Relaxed structures from a DFT study of the ligand transfer O* + CCl4 → O-CCl3* + Cl*, which hands Cl to a top In atom (originally bonded to 5 O) on bare bixbyite In2O3(111)

They can include metastable forms and reference structures, such as a clean host or a free molecule. Learned potentials proposed many of the starting structures, and made any amorphous part.

A slab (48 In and 72 O atoms), relaxed in r2SCAN+rVV10 with the first 40 atoms held:
120
Lattice="14.3236 0 0 -7.1618 12.4046 0 0 0 25" pbc="T T F"
O -0.072 6.263 6
O 1.769 9.211 6
O -1.705 9.331 6
O 3.417 6.011 6.369
O -3.668 6.436 6.37
O 0.243 12.359 6.369
O 10.505 0.03 6.508
O 8.788 2.981 6.468
O 1.933 3.287 6.508
O 5.347 3.3 6.468
O 7.343 6.12 6.468
O 9.039 9.083 6.508
In -0.003 8.268 6.784
In 6.966 1.944 6.857
In 9.152 5.06 6.857
In 5.36 5.396 6.857
In -1.804 5.543 6.966
In 3.259 8.071 6.965
In -1.463 11.191 6.966
In 10.611 2.016 7.104
In 3.6 2.203 7.105
In 1.517 5.307 7.093
In 7.267 8.181 7.105
In -3.327 8.433 7.094
In 1.802 11.065 7.093
In 0.326 2.225 7.333
In -5.4 11.005 7.333
In 5.066 11.575 7.333
O 1.904 0.682 7.372
O 12.775 1.308 7.37
O 6.798 10.41 7.373
O 5.116 0.781 7.595
O 11.085 4.04 7.595
O 5.277 7.579 7.595
O -0.346 4.232 7.854
O 3.665 9.989 7.854
O -3.326 10.585 7.854
O 1.596 7.308 8.069
O -1.633 7.364 8.07
O 0.03 10.133 8.069
O 7.218 2.198 8.959
O 5.453 5.051 8.959
O 8.807 5.152 8.959
O 10.517 1.814 9.234
O 3.471 2.385 9.234
O 7.489 8.201 9.234
O 1.93 4.866 9.37
O -3.915 8.296 9.37
O 1.977 11.643 9.37
O 0.309 1.988 9.467
O -5.597 11.138 9.468
O 5.28 11.679 9.467
In 2.046 0.824 9.829
In 5.348 1.29 9.755
In 12.582 1.36 9.83
In 10.528 3.987 9.755
In 5.602 7.124 9.755
In 6.85 10.217 9.829
In -0.002 4.133 9.974
In 7.159 4.133 9.974
In -3.583 10.336 9.974
In 3.578 10.336 9.974
In 1.737 6.907 10.118
In -2.051 7.443 10.118
In 0.306 10.455 10.118
In 8.717 1.143 10.193
In 3.791 4.28 10.193
In 8.97 6.977 10.193
O -0.314 6.28 10.481
O 1.876 8.992 10.481
O -1.569 9.532 10.481
O -1.935 3.401 10.577
O 5.179 9.029 10.578
O -3.251 12.376 10.578
O 6.829 0.065 10.713
O 10.848 5.882 10.713
O 3.801 6.453 10.714
O 5.512 3.115 10.989
O 8.865 3.216 10.988
O 7.1 6.069 10.989
O 1.628 0.902 11.878
O 12.723 0.96 11.879
O 7.126 10.539 11.878
O 0.341 4.035 12.095
O -3.84 10.087 12.095
O 3.491 10.683 12.095
O 9.041 0.688 12.353
O 3.235 4.225 12.353
O 9.202 7.487 12.352
In -0.331 6.041 12.616
O 1.544 6.958 12.579
O -1.91 7.584 12.579
In 2.09 9.097 12.616
In -1.766 9.666 12.616
O 0.359 10.261 12.578
In 7.051 0.086 12.843
In 10.719 6.065 12.843
In 3.706 6.251 12.843
In -1.523 2.96 12.855
In 5.354 9.606 12.854
In -3.84 12.238 12.855
In 11.059 0.196 12.982
In 1.799 2.724 12.982
In 8.619 9.48 12.982
In 8.959 2.871 13.09
In 5.166 3.207 13.09
In 7.353 6.323 13.09
In 7.159 12.403 13.163
O -1.939 4.979 13.44
O 3.814 8.236 13.44
O -1.883 11.59 13.44
O 6.975 2.147 13.479
O 8.972 4.968 13.48
O 5.53 5.287 13.479
O 3.662 1.831 13.579
O 10.901 2.256 13.579
O 6.914 8.313 13.578
O 0.067 2.003 13.948
O -5.463 11.34 13.947
O 5.388 11.46 13.947

A slab (1 C, 4 Cl, 48 In and 72 O atoms), relaxed in r2SCAN+rVV10 with the first 40 atoms held:
125
Lattice="14.3236 0 0 -7.1618 12.4046 0 0 0 25" pbc="T T F"
O -0.072 6.263 6
O 1.769 9.211 6
O -1.705 9.331 6
O 3.417 6.011 6.369
O -3.668 6.436 6.37
O 0.243 12.359 6.369
O 10.505 0.03 6.508
O 8.788 2.981 6.468
O 1.933 3.287 6.508
O 5.347 3.3 6.468
O 7.343 6.12 6.468
O 9.039 9.083 6.508
In -0.003 8.268 6.784
In 6.966 1.944 6.857
In 9.152 5.06 6.857
In 5.36 5.396 6.857
In -1.804 5.543 6.966
In 3.259 8.071 6.965
In -1.463 11.191 6.966
In 10.611 2.016 7.104
In 3.6 2.203 7.105
In 1.517 5.307 7.093
In 7.267 8.181 7.105
In -3.327 8.433 7.094
In 1.802 11.065 7.093
In 0.326 2.225 7.333
In -5.4 11.005 7.333
In 5.066 11.575 7.333
O 1.904 0.682 7.372
O 12.775 1.308 7.37
O 6.798 10.41 7.373
O 5.116 0.781 7.595
O 11.085 4.04 7.595
O 5.277 7.579 7.595
O -0.346 4.232 7.854
O 3.665 9.989 7.854
O -3.326 10.585 7.854
O 1.596 7.308 8.069
O -1.633 7.364 8.07
O 0.03 10.133 8.069
O 7.219 2.197 8.958
O 5.455 5.05 8.958
O 8.808 5.152 8.959
O 10.517 1.815 9.234
O 3.472 2.384 9.234
O 7.489 8.201 9.235
O 1.93 4.868 9.368
O -3.915 8.295 9.372
O 1.977 11.647 9.366
O 0.309 1.987 9.468
O -5.597 11.139 9.469
O 5.282 11.679 9.466
In 2.046 0.826 9.833
In 5.348 1.289 9.754
In 12.581 1.36 9.826
In 10.527 3.987 9.755
In 5.601 7.124 9.757
In 6.851 10.217 9.829
In -0.002 4.135 9.973
In 7.16 4.133 9.973
In -3.582 10.335 9.975
In 3.579 10.339 9.971
In 1.736 6.909 10.123
In -2.05 7.44 10.118
In 0.306 10.456 10.116
In 8.716 1.144 10.192
In 3.791 4.281 10.19
In 8.97 6.977 10.194
O -0.322 6.274 10.481
O 1.879 9.002 10.469
O -1.569 9.529 10.484
O -1.937 3.401 10.579
O 5.18 9.03 10.58
O -3.251 12.375 10.581
O 6.828 0.064 10.714
O 10.846 5.881 10.718
O 3.807 6.452 10.718
O 5.516 3.111 10.987
O 8.865 3.216 10.99
O 7.103 6.069 10.988
O 1.634 0.908 11.884
O 12.719 0.955 11.874
O 7.128 10.539 11.88
O 0.335 4.034 12.093
O -3.839 10.086 12.097
O 3.492 10.685 12.091
O 3.236 4.212 12.337
O 9.04 0.688 12.354
O 9.201 7.486 12.356
O 1.551 6.966 12.519
In -0.321 6.041 12.621
O -1.904 7.579 12.594
In 2.093 9.099 12.603
In -1.764 9.662 12.618
O 0.36 10.26 12.58
In 7.05 0.085 12.843
In -1.526 2.956 12.846
In 10.719 6.065 12.846
In 3.693 6.239 12.851
In 5.353 9.606 12.852
In -3.838 12.238 12.856
In 11.058 0.195 12.981
In 1.793 2.733 12.991
In 8.619 9.48 12.984
In 8.956 2.871 13.09
In 5.163 3.206 13.086
In 7.35 6.321 13.089
In 7.158 12.402 13.16
O -1.882 11.586 13.445
O 6.973 2.146 13.484
O -1.942 4.977 13.455
O 8.971 4.967 13.484
O 5.529 5.284 13.477
O 3.811 8.24 13.451
O 3.665 1.825 13.601
O 10.9 2.256 13.581
O 6.912 8.312 13.582
O 0.056 1.997 13.945
O 5.386 11.459 13.948
O -5.463 11.34 13.951
Cl 0.168 5.136 15.539
Cl 2.716 6.546 15.694
Cl 2.647 3.648 15.781
C 1.795 5.131 16.277
Cl 1.652 5.193 18.025

A slab (1 C, 4 Cl, 48 In and 72 O atoms), relaxed in r2SCAN+rVV10 with the first 40 atoms held:
125
Lattice="14.3236 0 0 -7.1618 12.4046 0 0 0 25" pbc="T T F"
O -0.072 6.263 6
O 1.769 9.211 6
O -1.705 9.331 6
O 3.417 6.011 6.369
O -3.668 6.436 6.37
O 0.243 12.359 6.369
O 10.505 0.03 6.508
O 8.788 2.981 6.468
O 1.933 3.287 6.508
O 5.347 3.3 6.468
O 7.343 6.12 6.468
O 9.039 9.083 6.508
In -0.003 8.268 6.784
In 6.966 1.944 6.857
In 9.152 5.06 6.857
In 5.36 5.396 6.857
In -1.804 5.543 6.966
In 3.259 8.071 6.965
In -1.463 11.191 6.966
In 10.611 2.016 7.104
In 3.6 2.203 7.105
In 1.517 5.307 7.093
In 7.267 8.181 7.105
In -3.327 8.433 7.094
In 1.802 11.065 7.093
In 0.326 2.225 7.333
In -5.4 11.005 7.333
In 5.066 11.575 7.333
O 1.904 0.682 7.372
O 12.775 1.308 7.37
O 6.798 10.41 7.373
O 5.116 0.781 7.595
O 11.085 4.04 7.595
O 5.277 7.579 7.595
O -0.346 4.232 7.854
O 3.665 9.989 7.854
O -3.326 10.585 7.854
O 1.596 7.308 8.069
O -1.633 7.364 8.07
O 0.03 10.133 8.069
O 7.217 2.198 8.959
O 5.454 5.053 8.958
O 8.807 5.154 8.958
O 10.518 1.814 9.235
O 3.47 2.384 9.234
O 7.489 8.201 9.235
O 1.931 4.867 9.37
O -3.917 8.293 9.368
O 1.976 11.645 9.369
O 0.31 1.988 9.468
O -5.598 11.139 9.468
O 5.281 11.678 9.467
In 2.046 0.824 9.83
In 5.349 1.288 9.758
In 12.583 1.358 9.83
In 10.528 3.986 9.755
In 5.602 7.124 9.755
In 6.85 10.216 9.827
In -0.001 4.134 9.973
In 7.159 4.134 9.972
In -3.585 10.335 9.972
In 3.577 10.337 9.973
In 1.738 6.909 10.118
In -2.052 7.441 10.117
In 0.306 10.456 10.122
In 8.714 1.145 10.193
In 3.79 4.281 10.192
In 8.97 6.976 10.193
O -0.313 6.28 10.481
O 1.883 8.992 10.48
O -1.575 9.532 10.473
O -1.933 3.399 10.578
O 5.18 9.028 10.579
O -3.252 12.374 10.581
O 6.827 0.067 10.721
O 10.848 5.88 10.715
O 3.802 6.453 10.715
O 5.507 3.12 10.983
O 8.865 3.224 10.987
O 7.101 6.069 10.99
O 1.63 0.901 11.88
O 12.732 0.951 11.879
O 7.127 10.539 11.878
O 0.344 4.036 12.095
O -3.843 10.086 12.092
O 3.496 10.687 12.092
O 9.044 0.699 12.343
O 3.234 4.227 12.356
O 9.202 7.483 12.355
O 0.354 10.258 12.545
In -0.329 6.045 12.616
O 1.544 6.963 12.582
O -1.91 7.584 12.576
In 2.091 9.105 12.617
In -1.769 9.665 12.605
In -1.517 2.963 12.849
In 10.72 6.06 12.845
In 3.706 6.255 12.844
In 5.356 9.602 12.845
In 7.064 0.085 12.858
In -3.836 12.236 12.854
In 11.053 0.203 12.971
In 1.801 2.723 12.984
In 8.619 9.478 12.981
In 8.958 2.87 13.088
In 5.165 3.21 13.085
In 7.354 6.321 13.091
In -7.161 12.401 13.16
O -1.933 4.984 13.446
O 3.812 8.242 13.445
O 6.969 2.159 13.461
O 8.973 4.967 13.496
O 5.528 5.292 13.483
O -1.882 11.578 13.455
O 3.665 1.829 13.581
O 10.911 2.271 13.557
O 6.914 8.312 13.58
O 0.068 2.002 13.95
O -5.461 11.338 13.949
O 5.39 11.452 13.952
Cl 0.276 11.784 15.694
Cl 3.211 11.772 15.712
Cl 8.91 1.783 16.388
C 8.908 0.024 16.503
Cl 1.72 11.928 18.189

A slab (1 C, 4 Cl, 48 In and 72 O atoms), relaxed in r2SCAN+rVV10 with the first 40 atoms held:
125
Lattice="14.3236 0 0 -7.1618 12.4046 0 0 0 25" pbc="T T F"
O -0.072 6.263 6
O 1.769 9.211 6
O -1.705 9.331 6
O 3.417 6.011 6.369
O -3.668 6.436 6.37
O 0.243 12.359 6.369
O 10.505 0.03 6.508
O 8.788 2.981 6.468
O 1.933 3.287 6.508
O 5.347 3.3 6.468
O 7.343 6.12 6.468
O 9.039 9.083 6.508
In -0.003 8.268 6.784
In 6.966 1.944 6.857
In 9.152 5.06 6.857
In 5.36 5.396 6.857
In -1.804 5.543 6.966
In 3.259 8.071 6.965
In -1.463 11.191 6.966
In 10.611 2.016 7.104
In 3.6 2.203 7.105
In 1.517 5.307 7.093
In 7.267 8.181 7.105
In -3.327 8.433 7.094
In 1.802 11.065 7.093
In 0.326 2.225 7.333
In -5.4 11.005 7.333
In 5.066 11.575 7.333
O 1.904 0.682 7.372
O 12.775 1.308 7.37
O 6.798 10.41 7.373
O 5.116 0.781 7.595
O 11.085 4.04 7.595
O 5.277 7.579 7.595
O -0.346 4.232 7.854
O 3.665 9.989 7.854
O -3.326 10.585 7.854
O 1.596 7.308 8.069
O -1.633 7.364 8.07
O 0.03 10.133 8.069
O 7.218 2.195 8.96
O 5.454 5.051 8.959
O 8.806 5.154 8.958
O 10.518 1.815 9.235
O 3.474 2.385 9.235
O 7.488 8.202 9.235
O 1.933 4.866 9.369
O -3.918 8.294 9.367
O 1.976 11.642 9.37
O 0.309 1.988 9.468
O -5.6 11.139 9.467
O 5.28 11.68 9.468
In 2.046 0.825 9.828
In 5.352 1.285 9.759
In 12.581 1.36 9.832
In 10.528 3.988 9.754
In 5.602 7.125 9.755
In 6.849 10.217 9.83
In 0 4.135 9.973
In 7.159 4.134 9.973
In -3.587 10.335 9.971
In 3.578 10.338 9.974
In 1.74 6.908 10.116
In -2.052 7.442 10.117
In 0.305 10.454 10.122
In 8.717 1.143 10.195
In 3.793 4.279 10.193
In 8.969 6.977 10.193
O -0.311 6.282 10.481
O 1.882 8.99 10.478
O -1.576 9.532 10.472
O -1.932 3.403 10.576
O 5.179 9.03 10.58
O -3.253 12.375 10.576
O 6.833 0.066 10.728
O 10.848 5.881 10.714
O 3.803 6.452 10.715
O 5.515 3.114 10.99
O 8.865 3.224 10.988
O 7.1 6.069 10.99
O 1.629 0.904 11.879
O 12.718 0.96 11.882
O 7.123 10.542 11.88
O 0.346 4.038 12.093
O -3.848 10.087 12.09
O 3.49 10.684 12.096
O 9.052 0.705 12.343
O 3.239 4.224 12.353
O 9.201 7.485 12.353
In -0.328 6.047 12.615
O 1.548 6.956 12.583
O -1.913 7.585 12.574
In 2.096 9.093 12.613
In -1.775 9.667 12.605
O 0.35 10.237 12.554
In -1.512 2.968 12.845
In 10.721 6.065 12.843
In 3.711 6.25 12.844
In 7.067 0.086 12.867
In 5.353 9.611 12.857
In -3.839 12.239 12.852
In 11.052 0.197 12.99
In 1.802 2.725 12.982
In 8.616 9.482 12.981
In 8.956 2.876 13.087
In 5.169 3.205 13.09
In 7.354 6.325 13.091
In 14.319 0.001 13.162
O -1.931 4.986 13.444
O 3.818 8.236 13.443
O -1.884 11.589 13.429
O 6.978 2.151 13.49
O 8.975 4.97 13.488
O 5.533 5.286 13.485
O 3.664 1.831 13.585
O 10.915 2.284 13.574
O 6.913 8.315 13.582
O 0.069 2.007 13.948
O -5.463 11.342 13.948
O 5.385 11.466 13.954
Cl 1.004 11.144 15.289
Cl 9.803 1.05 15.853
C 1.541 12.281 16.602
Cl 7.286 0.687 17.245
Cl 2.369 11.356 17.843

A slab (1 C, 4 Cl, 48 In and 72 O atoms), relaxed in r2SCAN+rVV10 with the first 40 atoms held:
125
Lattice="14.3236 0 0 -7.1618 12.4046 0 0 0 25" pbc="T T F"
O -0.072 6.263 6
O 1.769 9.211 6
O -1.705 9.331 6
O 3.417 6.011 6.369
O -3.668 6.436 6.37
O 0.243 12.359 6.369
O 10.505 0.03 6.508
O 8.788 2.981 6.468
O 1.933 3.287 6.508
O 5.347 3.3 6.468
O 7.343 6.12 6.468
O 9.039 9.083 6.508
In -0.003 8.268 6.784
In 6.966 1.944 6.857
In 9.152 5.06 6.857
In 5.36 5.396 6.857
In -1.804 5.543 6.966
In 3.259 8.071 6.965
In -1.463 11.191 6.966
In 10.611 2.016 7.104
In 3.6 2.203 7.105
In 1.517 5.307 7.093
In 7.267 8.181 7.105
In -3.327 8.433 7.094
In 1.802 11.065 7.093
In 0.326 2.225 7.333
In -5.4 11.005 7.333
In 5.066 11.575 7.333
O 1.904 0.682 7.372
O 12.775 1.308 7.37
O 6.798 10.41 7.373
O 5.116 0.781 7.595
O 11.085 4.04 7.595
O 5.277 7.579 7.595
O -0.346 4.232 7.854
O 3.665 9.989 7.854
O -3.326 10.585 7.854
O 1.596 7.308 8.069
O -1.633 7.364 8.07
O 0.03 10.133 8.069
O 7.22 2.201 8.95
O 8.805 5.155 8.95
O 5.438 5.048 8.965
O 10.516 1.815 9.227
O 3.49 2.378 9.242
O 7.477 8.209 9.239
O 1.934 4.86 9.377
O -3.917 8.292 9.361
O 1.978 11.657 9.353
O 0.314 1.982 9.485
O -5.598 11.178 9.489
O 5.282 11.679 9.464
In 5.355 1.288 9.748
In 10.521 3.993 9.748
In 12.577 1.359 9.817
In 5.565 7.11 9.791
In 6.849 10.218 9.83
In 2.049 0.869 9.903
In 7.163 4.14 9.953
In -0.017 4.153 9.962
In -3.589 10.327 9.957
In 3.579 10.346 9.965
In 1.734 6.91 10.133
In -2.051 7.429 10.118
In 0.309 10.456 10.105
In 8.718 1.148 10.179
In 3.79 4.262 10.223
In 8.961 6.982 10.181
O 1.887 9.025 10.445
O -0.341 6.267 10.485
O -1.574 9.53 10.471
O -1.951 3.395 10.563
O 5.175 9.028 10.588
O -3.257 12.368 10.592
O 6.829 0.063 10.693
O 10.828 5.888 10.714
O 3.791 6.387 10.809
O 5.56 3.096 11.001
O 8.865 3.219 10.978
O 7.107 6.07 10.974
O 12.731 0.96 11.867
O 7.121 10.584 11.876
O 1.819 1.091 12.029
O 0.297 4.054 12.055
O -3.859 10.049 12.079
O 3.494 10.701 12.084
O 9.041 0.694 12.337
O 9.184 7.496 12.35
O 3.344 3.995 12.378
O 1.509 7.025 12.403
O -1.911 7.582 12.598
In 2.093 9.116 12.588
In -1.755 9.648 12.597
O 0.353 10.278 12.579
In -0.311 6.04 12.668
In 7.061 0.084 12.816
In -1.574 2.981 12.817
In 10.705 6.077 12.843
In -3.867 12.141 12.793
In 5.324 9.603 12.864
In 11.061 0.199 12.978
In 3.537 6.183 12.992
In 8.588 9.484 12.972
In 8.965 2.883 13.076
In 5.316 3.354 13.098
In 7.344 6.371 13.07
In -0.013 0.03 13.179
In 1.677 2.938 13.175
O -1.911 11.606 13.336
O -1.965 4.984 13.427
O 5.513 5.405 13.447
O 3.775 8.234 13.439
O 6.985 2.144 13.472
O 8.944 4.978 13.464
O 10.887 2.253 13.573
O 6.903 8.351 13.588
O -5.472 11.352 13.934
O 5.385 11.468 13.949
O -0.027 2.017 13.953
O 3.871 1.724 14.058
Cl 1.8 5.111 14.765
C 3.946 1.755 15.364
Cl 4.779 3.355 15.867
Cl 4.917 0.446 16.119
Cl 2.323 1.747 16.127
